Relaxed surfaces of Li4TaO5 (I4/m)

Miller indices refer to the conventional cell with roughly a = 6.7 Å, c = 4.1 Å. A slab's termination, or an adsorbate's site, needn't be the most stable one. Unless it was free, the lattice is the bulk crystal's, which may come from another functional.

A (001) slab (24 Li, 30 O and 6 Ta atoms, net moment 6 μB), relaxed in r2SCAN with the first 20 atoms held:
60
Lattice="6.6558 0 0 0 6.6558 0 0 0 25.0842" pbc="T T F"
O 0 0 11.524
Li 4.576 0.513 11.524
O 2.77 1.449 11.524
Li 0.513 2.08 11.524
O 5.207 2.77 11.524
Ta 3.328 3.328 11.524
O 1.449 3.886 11.524
Li 6.143 4.576 11.524
O 3.886 5.207 11.524
Li 2.08 6.143 11.524
Ta 0 0 13.561
O 4.776 0.558 13.561
Li 2.815 1.248 13.561
O 0.558 1.879 13.561
Li 5.408 2.815 13.561
O 3.328 3.328 13.561
Li 1.248 3.841 13.561
O 6.098 4.776 13.561
Li 3.841 5.408 13.561
O 1.879 6.098 13.561
O 2.821 1.48 7.268
O 5.176 2.821 7.268
O 1.48 3.835 7.268
O 3.835 5.176 7.268
Li 4.621 0.422 7.37
Li 0.422 2.034 7.37
Li 6.234 4.621 7.37
Li 2.034 6.234 7.37
O 0 0 7.465
Ta 3.328 3.328 7.567
Ta 0 0 9.372
O 4.759 0.564 9.453
Li 2.799 1.188 9.5
O 0.564 1.897 9.453
Li 5.468 2.799 9.5
O 3.328 3.328 9.46
Li 1.188 3.857 9.5
O 6.092 4.759 9.453
Li 3.857 5.468 9.5
O 1.897 6.092 9.453
O 0 0 15.624
Li 4.516 0.529 15.584
O 2.764 1.431 15.631
Li 0.529 2.14 15.584
O 5.225 2.764 15.631
O 1.431 3.892 15.631
Li 6.127 4.516 15.584
O 3.892 5.225 15.631
Li 2.14 6.127 15.584
Ta 3.328 3.328 15.713
Ta 0 0 17.517
O 3.328 3.328 17.62
Li 2.906 1.293 17.714
Li 5.362 2.906 17.714
Li 1.293 3.749 17.714
Li 3.749 5.362 17.714
O 4.808 0.507 17.816
O 0.507 1.848 17.816
O 6.149 4.808 17.816
O 1.848 6.149 17.816
